Relaxed surfaces of CaZn23Pt8 (P4/mmm)

Miller indices refer to the conventional cell with roughly a = 7.6 Å, c = 8.0 Å. A slab's termination, or an adsorbate's site, needn't be the most stable one. Unless it was free, the lattice is the bulk crystal's, which may come from another functional.

A (111) slab (2 Ca, 16 Pt and 46 Zn atoms), relaxed in RPBE with the first 32 atoms held:
64
Lattice="10.9618 0 0 5.4809 9.8342 0 0 0 21.9664" pbc="T T F"
Zn 4.063 1.187 9.895
Zn 6.899 1.187 9.895
Zn 1.362 1.262 9.877
Zn 9.6 1.262 9.877
Pt 2.615 3.725 9.89
Ca 5.481 3.725 9.89
Pt 8.347 3.725 9.89
Zn 10.962 3.725 9.89
Zn 9.6 6.188 9.903
Zn 12.324 6.188 9.903
Zn 4.063 6.262 9.885
Zn 6.899 6.262 9.885
Pt 8.221 8.642 9.89
Zn 10.962 8.631 9.906
Pt 13.702 8.642 9.89
Zn 5.481 8.652 9.874
Pt 10.962 2.267 12.061
Zn 6.899 9.548 12.09
Zn 15.025 9.548 12.09
Zn 2.74 2.197 12.165
Zn 8.221 2.197 12.165
Zn 4.063 4.681 12.24
Zn 6.899 4.681 12.24
Zn 9.6 4.669 12.165
Zn 12.324 4.669 12.165
Pt 5.481 7.114 12.165
Zn 8.24 7.114 12.165
Pt 10.962 7.114 12.165
Zn 13.683 7.114 12.165
Zn 9.6 9.559 12.166
Zn 12.324 9.559 12.166
Pt 5.481 2.127 12.27
Zn 2.737 0.341 7.44
Zn 8.225 0.341 7.44
Zn 4.116 2.778 7.355
Zn 6.845 2.778 7.355
Zn 9.636 2.821 7.502
Zn 12.288 2.821 7.502
Zn 8.195 5.224 7.525
Zn 13.729 5.224 7.525
Zn 6.832 7.785 7.515
Zn 15.092 7.785 7.515
Pt 5.481 5.452 7.632
Zn 9.64 7.729 7.554
Zn 12.283 7.729 7.554
Pt 5.481 0.432 7.813
Pt 10.962 0.388 7.755
Pt 10.962 5.286 7.796
Pt 2.817 0.646 14.254
Pt 8.145 0.646 14.254
Pt 8.257 5.543 14.304
Pt 13.667 5.543 14.304
Zn 4.067 3.071 14.538
Zn 6.895 3.071 14.538
Zn 9.549 3.181 14.459
Zn 12.375 3.181 14.459
Zn 6.918 7.849 14.462
Zn 15.006 7.849 14.462
Zn 10.962 5.626 14.625
Zn 9.56 8.03 14.569
Zn 12.364 8.03 14.569
Zn 5.481 0.594 14.722
Zn 5.481 5.475 14.673
Ca 10.962 0.6 15.193

A (111) slab (2 Ca, 16 Pt and 46 Zn atoms), relaxed in RPBE with the first 32 atoms held:
64
Lattice="10.9618 0 0 5.4809 9.8342 0 0 0 21.9664" pbc="T T F"
Ca 10.962 0.6 5.523
Zn 5.481 0.594 5.994
Zn 5.481 5.475 6.043
Zn 10.962 5.626 6.091
Zn 9.56 8.03 6.147
Zn 12.364 8.03 6.147
Zn 4.067 3.071 6.178
Zn 6.895 3.071 6.178
Zn 9.549 3.181 6.258
Zn 12.375 3.181 6.258
Zn 6.918 7.849 6.255
Zn 15.006 7.849 6.255
Pt 8.257 5.543 6.413
Pt 13.667 5.543 6.413
Pt 2.817 0.646 6.463
Pt 8.145 0.646 6.463
Pt 5.481 2.127 8.447
Zn 4.063 4.681 8.476
Zn 6.899 4.681 8.476
Zn 2.74 2.197 8.551
Zn 8.221 2.197 8.551
Zn 9.6 4.669 8.552
Zn 12.324 4.669 8.552
Pt 5.481 7.114 8.551
Zn 8.24 7.114 8.551
Pt 10.962 7.114 8.551
Zn 13.683 7.114 8.551
Zn 6.899 9.548 8.626
Zn 15.025 9.548 8.626
Zn 9.6 9.559 8.551
Zn 12.324 9.559 8.551
Pt 10.962 2.267 8.656
Pt 2.613 3.772 10.707
Pt 8.349 3.772 10.707
Zn 4.015 1.24 10.779
Zn 6.947 1.24 10.779
Zn 1.392 1.316 10.846
Zn 9.57 1.316 10.846
Zn 9.565 6.239 10.823
Zn 12.359 6.239 10.823
Zn 5.481 8.682 10.795
Pt 8.227 8.676 10.825
Zn 10.962 8.657 10.772
Pt 13.696 8.676 10.825
Zn 10.962 3.732 10.872
Zn 4.046 6.306 10.858
Zn 6.916 6.306 10.858
Ca 5.481 3.733 11.001
Pt 5.481 0.493 12.845
Pt 10.962 0.436 12.933
Pt 10.962 5.338 12.912
Pt 5.481 5.606 13.12
Zn 9.65 7.774 13.144
Zn 12.274 7.774 13.144
Zn 9.625 2.86 13.246
Zn 12.298 2.86 13.246
Zn 8.163 5.169 13.163
Zn 13.761 5.169 13.163
Zn 6.842 7.87 13.197
Zn 15.082 7.87 13.197
Zn 2.734 0.368 13.26
Zn 8.227 0.368 13.26
Zn 4.091 2.727 13.52
Zn 6.87 2.727 13.52

A (111) slab with C added as an adsorbate (1 C, 2 Ca, 16 Pt and 46 Zn atoms), relaxed in RPBE with the first 32 atoms held:
65
Lattice="10.9618 0 0 5.4809 9.8342 0 0 0 21.9664" pbc="T T F"
Ca 10.962 0.6 5.523
Zn 5.481 0.594 5.994
Zn 5.481 5.475 6.043
Zn 10.962 5.626 6.091
Zn 9.56 8.03 6.147
Zn 12.364 8.03 6.147
Zn 4.067 3.071 6.178
Zn 6.895 3.071 6.178
Zn 9.549 3.181 6.258
Zn 12.375 3.181 6.258
Zn 6.918 7.849 6.255
Zn 15.006 7.849 6.255
Pt 8.257 5.543 6.413
Pt 13.667 5.543 6.413
Pt 2.817 0.646 6.463
Pt 8.145 0.646 6.463
Pt 5.481 2.127 8.447
Zn 4.063 4.681 8.476
Zn 6.899 4.681 8.476
Zn 2.74 2.197 8.551
Zn 8.221 2.197 8.551
Zn 9.6 4.669 8.552
Zn 12.324 4.669 8.552
Pt 5.481 7.114 8.551
Zn 8.24 7.114 8.551
Pt 10.962 7.114 8.551
Zn 13.683 7.114 8.551
Zn 6.899 9.548 8.626
Zn 15.025 9.548 8.626
Zn 9.6 9.559 8.551
Zn 12.324 9.559 8.551
Pt 10.962 2.267 8.656
Pt 2.629 3.774 10.696
Pt 8.344 3.757 10.675
Zn 4.043 1.236 10.768
Zn 6.943 1.233 10.783
Zn 1.424 1.319 10.809
Zn 9.568 1.313 10.842
Zn 9.53 6.212 10.844
Zn 12.331 6.223 10.81
Zn 4.038 6.333 10.835
Zn 6.903 6.332 10.824
Zn 10.947 8.617 10.752
Zn 5.471 8.693 10.802
Pt 8.229 8.673 10.837
Pt 13.667 8.691 10.782
Zn 10.964 3.714 10.886
Ca 5.494 3.725 11.104
Pt 5.482 0.398 12.83
Pt 11.047 0.562 12.916
Pt 10.907 5.355 12.922
Zn 13.698 5.231 13.071
Pt 5.501 5.817 13.119
Zn 9.635 7.768 13.138
Zn 12.287 7.763 13.141
Zn 12.467 2.881 13.229
Zn 8.129 4.976 13.187
Zn 6.85 8.032 13.19
Zn 15.064 7.969 13.195
Zn 8.296 0.298 13.26
Zn 2.817 0.444 13.3
Zn 9.756 2.851 13.338
Zn 7.077 2.399 13.66
C 6.001 4.064 13.749
Zn 4.257 2.69 13.752

A (111) slab with C added as an adsorbate (1 C, 2 Ca, 16 Pt and 46 Zn atoms), relaxed in RPBE with the first 32 atoms held:
65
Lattice="10.9618 0 0 5.4809 9.8342 0 0 0 21.9664" pbc="T T F"
Zn 4.116 2.778 6.105
Zn 6.845 2.778 6.105
Zn 2.737 0.341 6.19
Zn 8.225 0.341 6.19
Zn 9.636 2.821 6.252
Zn 12.288 2.821 6.252
Zn 8.195 5.224 6.275
Zn 13.729 5.224 6.275
Zn 9.64 7.729 6.304
Zn 12.283 7.729 6.304
Zn 6.832 7.785 6.265
Zn 15.092 7.785 6.265
Pt 5.481 5.452 6.382
Pt 10.962 0.388 6.505
Pt 10.962 5.286 6.546
Pt 5.481 0.432 6.563
Zn 4.063 1.187 8.645
Zn 6.899 1.187 8.645
Zn 1.362 1.262 8.627
Zn 9.6 1.262 8.627
Pt 2.615 3.725 8.64
Ca 5.481 3.725 8.64
Pt 8.347 3.725 8.64
Zn 10.962 3.725 8.64
Zn 4.063 6.262 8.635
Zn 6.899 6.262 8.635
Pt 8.221 8.642 8.64
Pt 13.702 8.642 8.64
Zn 5.481 8.652 8.624
Zn 9.6 6.188 8.653
Zn 12.324 6.188 8.653
Zn 10.962 8.631 8.656
Zn 2.807 2.24 10.793
Zn 8.156 2.239 10.793
Pt 10.963 7.055 10.811
Pt 10.961 2.128 10.921
Zn 9.643 4.628 10.884
Zn 12.281 4.629 10.885
Pt 5.486 7.124 10.925
Zn 8.245 7.109 10.911
Zn 13.684 7.109 10.913
Zn 9.633 9.506 10.874
Zn 12.289 9.505 10.877
Zn 6.853 9.575 10.938
Zn 15.07 9.574 10.937
Zn 4.131 4.679 11.042
Zn 6.833 4.678 11.041
Pt 5.481 2.087 11.083
Pt 2.889 0.732 12.933
Pt 8.077 0.732 12.933
Pt 8.347 5.456 13.036
Pt 13.579 5.455 13.038
C 5.485 7.666 13.138
Zn 9.513 3.044 13.166
Zn 12.413 3.044 13.167
Zn 4.1 3.147 13.346
Zn 6.864 3.148 13.346
Zn 9.753 8.006 13.264
Zn 12.178 8.002 13.271
Zn 10.963 5.531 13.396
Zn 5.479 5.595 13.439
Zn 7.385 7.946 13.417
Zn 14.545 7.941 13.419
Zn 5.483 0.632 13.482
Ca 10.962 0.348 13.828

A (111) slab with C added as an adsorbate (1 C, 2 Ca, 16 Pt and 46 Zn atoms), relaxed in RPBE with the first 32 atoms held:
65
Lattice="10.9618 0 0 5.4809 9.8342 0 0 0 21.9664" pbc="T T F"
Zn 4.116 2.778 6.105
Zn 6.845 2.778 6.105
Zn 2.737 0.341 6.19
Zn 8.225 0.341 6.19
Zn 9.636 2.821 6.252
Zn 12.288 2.821 6.252
Zn 8.195 5.224 6.275
Zn 13.729 5.224 6.275
Zn 9.64 7.729 6.304
Zn 12.283 7.729 6.304
Zn 6.832 7.785 6.265
Zn 15.092 7.785 6.265
Pt 5.481 5.452 6.382
Pt 10.962 0.388 6.505
Pt 10.962 5.286 6.546
Pt 5.481 0.432 6.563
Zn 4.063 1.187 8.645
Zn 6.899 1.187 8.645
Zn 1.362 1.262 8.627
Zn 9.6 1.262 8.627
Pt 2.615 3.725 8.64
Ca 5.481 3.725 8.64
Pt 8.347 3.725 8.64
Zn 10.962 3.725 8.64
Zn 4.063 6.262 8.635
Zn 6.899 6.262 8.635
Pt 8.221 8.642 8.64
Pt 13.702 8.642 8.64
Zn 5.481 8.652 8.624
Zn 9.6 6.188 8.653
Zn 12.324 6.188 8.653
Zn 10.962 8.631 8.656
Zn 8.123 2.216 10.808
Zn 2.77 2.259 10.779
Pt 5.488 7.062 10.792
Pt 10.931 7.067 10.844
Pt 10.946 2.123 10.9
Zn 9.6 4.606 10.883
Zn 12.249 4.641 10.866
Zn 8.212 7.106 10.944
Zn 13.671 7.143 10.88
Zn 9.66 9.487 10.872
Zn 12.315 9.531 10.897
Zn 4.093 4.697 11.019
Zn 6.845 9.548 10.969
Zn 15.154 9.537 10.998
Pt 5.433 2.101 11.149
Zn 6.766 4.632 11.085
Pt 3.061 0.816 12.939
Pt 8.192 0.659 12.966
Pt 8.293 5.392 13.035
Pt 13.544 5.523 13.002
Zn 12.377 3.121 13.092
Zn 9.572 3.042 13.161
Zn 14.912 7.748 13.213
Zn 4.077 3.182 13.338
Zn 6.645 7.463 13.318
Zn 12.286 7.991 13.297
Zn 5.629 0.561 13.444
Zn 6.923 3.049 13.36
Zn 10.918 5.597 13.352
Zn 9.496 7.924 13.434
Zn 5.333 5.36 13.656
C 7.74 9.083 13.712
Ca 11.02 0.444 13.961

A (111) slab with O added as an adsorbate (2 Ca, 1 O, 16 Pt and 46 Zn atoms), relaxed in RPBE with the first 32 atoms held:
65
Lattice="10.9618 0 0 5.4809 9.8342 0 0 0 21.9664" pbc="T T F"
Zn 4.116 2.778 6.105
Zn 6.845 2.778 6.105
Zn 2.737 0.341 6.19
Zn 8.225 0.341 6.19
Zn 9.636 2.821 6.252
Zn 12.288 2.821 6.252
Zn 8.195 5.224 6.275
Zn 13.729 5.224 6.275
Zn 9.64 7.729 6.304
Zn 12.283 7.729 6.304
Zn 6.832 7.785 6.265
Zn 15.092 7.785 6.265
Pt 5.481 5.452 6.382
Pt 10.962 0.388 6.505
Pt 10.962 5.286 6.546
Pt 5.481 0.432 6.563
Zn 4.063 1.187 8.645
Zn 6.899 1.187 8.645
Zn 1.362 1.262 8.627
Zn 9.6 1.262 8.627
Pt 2.615 3.725 8.64
Ca 5.481 3.725 8.64
Pt 8.347 3.725 8.64
Zn 10.962 3.725 8.64
Zn 4.063 6.262 8.635
Zn 6.899 6.262 8.635
Pt 8.221 8.642 8.64
Pt 13.702 8.642 8.64
Zn 5.481 8.652 8.624
Zn 9.6 6.188 8.653
Zn 12.324 6.188 8.653
Zn 10.962 8.631 8.656
Pt 10.962 2.165 10.752
Pt 5.481 7.057 10.77
Pt 10.962 7.081 10.809
Zn 9.654 9.526 10.84
Zn 12.269 9.526 10.84
Zn 2.735 2.204 10.854
Zn 8.227 2.204 10.854
Zn 8.231 7.139 10.905
Zn 13.693 7.139 10.905
Zn 6.792 9.595 10.949
Zn 15.131 9.595 10.949
Zn 9.639 4.55 11.072
Zn 12.285 4.55 11.072
Zn 4.117 4.66 11.052
Zn 6.844 4.66 11.052
Pt 5.481 2.22 11.246
Pt 2.906 0.508 12.928
Pt 8.056 0.508 12.928
Pt 8.158 5.669 13.101
Pt 13.766 5.669 13.101
Zn 3.739 3.051 13.247
Zn 7.223 3.051 13.247
Zn 10.962 5.908 13.174
Zn 6.855 8.095 13.286
Zn 15.069 8.095 13.286
Zn 5.481 0.59 13.432
Zn 5.481 5.766 13.407
Zn 9.517 8.036 13.44
Zn 12.407 8.036 13.44
Ca 10.962 1.209 13.756
Zn 9.428 3.996 14.44
Zn 12.496 3.996 14.44
O 10.962 3.012 15.003

A (111) slab with O added as an adsorbate (2 Ca, 1 O, 16 Pt and 46 Zn atoms), relaxed in RPBE with the first 32 atoms held:
65
Lattice="10.9618 0 0 5.4809 9.8342 0 0 0 21.9664" pbc="T T F"
Ca 10.962 0.6 5.523
Zn 5.481 0.594 5.994
Zn 5.481 5.475 6.043
Zn 10.962 5.626 6.091
Zn 9.56 8.03 6.147
Zn 12.364 8.03 6.147
Zn 4.067 3.071 6.178
Zn 6.895 3.071 6.178
Zn 9.549 3.181 6.258
Zn 12.375 3.181 6.258
Zn 6.918 7.849 6.255
Zn 15.006 7.849 6.255
Pt 8.257 5.543 6.413
Pt 13.667 5.543 6.413
Pt 2.817 0.646 6.463
Pt 8.145 0.646 6.463
Pt 5.481 2.127 8.447
Zn 4.063 4.681 8.476
Zn 6.899 4.681 8.476
Zn 2.74 2.197 8.551
Zn 8.221 2.197 8.551
Zn 9.6 4.669 8.552
Zn 12.324 4.669 8.552
Pt 5.481 7.114 8.551
Zn 8.24 7.114 8.551
Pt 10.962 7.114 8.551
Zn 13.683 7.114 8.551
Zn 6.899 9.548 8.626
Zn 15.025 9.548 8.626
Zn 9.6 9.559 8.551
Zn 12.324 9.559 8.551
Pt 10.962 2.267 8.656
Zn 6.959 1.239 10.747
Pt 2.606 3.787 10.703
Pt 8.35 3.76 10.727
Zn 10.947 8.654 10.733
Zn 4 1.245 10.822
Zn 9.579 1.298 10.811
Zn 9.553 6.237 10.815
Zn 4.061 6.297 10.818
Zn 12.343 6.253 10.786
Zn 5.485 8.663 10.753
Pt 13.701 8.666 10.831
Zn 1.392 1.337 10.882
Zn 10.969 3.709 10.888
Zn 6.917 6.291 10.863
Pt 8.209 8.715 10.908
Ca 5.465 3.713 10.988
Pt 5.565 0.435 12.8
Pt 10.91 0.355 12.882
Pt 10.983 5.345 12.895
Zn 8.172 5.191 13.144
Zn 13.729 5.29 13.062
Zn 9.667 7.741 13.137
Zn 12.277 7.794 13.12
Zn 9.588 2.828 13.209
Pt 5.447 5.506 13.152
Zn 6.803 7.813 13.199
Zn 15.093 7.819 13.19
Zn 8.248 0.348 13.257
Zn 2.785 0.319 13.355
Zn 6.967 2.708 13.429
Zn 12.158 2.916 13.43
Zn 4.404 2.939 13.751
O 2.749 2.069 14.244

A (111) slab (2 Ca, 16 Pt and 46 Zn atoms), relaxed in RPBE with the first 32 atoms held:
64
Lattice="10.9618 0 0 5.4809 9.8342 0 0 0 21.9664" pbc="T T F"
Zn 4.116 2.778 6.105
Zn 6.845 2.778 6.105
Zn 2.737 0.341 6.19
Zn 8.225 0.341 6.19
Zn 9.636 2.821 6.252
Zn 12.288 2.821 6.252
Zn 8.195 5.224 6.275
Zn 13.729 5.224 6.275
Zn 9.64 7.729 6.304
Zn 12.283 7.729 6.304
Zn 6.832 7.785 6.265
Zn 15.092 7.785 6.265
Pt 5.481 5.452 6.382
Pt 10.962 0.388 6.505
Pt 10.962 5.286 6.546
Pt 5.481 0.432 6.563
Zn 4.063 1.187 8.645
Zn 6.899 1.187 8.645
Zn 1.362 1.262 8.627
Zn 9.6 1.262 8.627
Pt 2.615 3.725 8.64
Ca 5.481 3.725 8.64
Pt 8.347 3.725 8.64
Zn 10.962 3.725 8.64
Zn 4.063 6.262 8.635
Zn 6.899 6.262 8.635
Pt 8.221 8.642 8.64
Pt 13.702 8.642 8.64
Zn 5.481 8.652 8.624
Zn 9.6 6.188 8.653
Zn 12.324 6.188 8.653
Zn 10.962 8.631 8.656
Zn 2.782 2.226 10.813
Zn 8.18 2.226 10.813
Pt 5.481 7.038 10.785
Pt 10.962 7.074 10.847
Pt 10.962 2.154 10.891
Zn 9.633 4.636 10.891
Zn 12.29 4.636 10.891
Zn 8.225 7.147 10.892
Zn 13.699 7.147 10.892
Zn 9.626 9.528 10.896
Zn 12.297 9.528 10.896
Zn 4.127 4.654 11.039
Zn 6.834 4.654 11.039
Zn 6.8 9.568 11.001
Zn 15.124 9.568 11.001
Pt 5.481 2.099 11.083
Pt 2.833 0.707 12.968
Pt 8.129 0.707 12.968
Pt 8.286 5.542 13.02
Pt 13.638 5.542 13.02
Zn 9.536 3.143 13.165
Zn 12.388 3.143 13.165
Zn 6.847 7.766 13.233
Zn 15.077 7.766 13.233
Zn 4.061 3.081 13.314
Zn 6.9 3.081 13.314
Zn 10.962 5.632 13.327
Zn 9.519 8.039 13.298
Zn 12.404 8.039 13.298
Zn 5.481 0.56 13.453
Zn 5.481 5.431 13.527
Ca 10.962 0.575 14.005
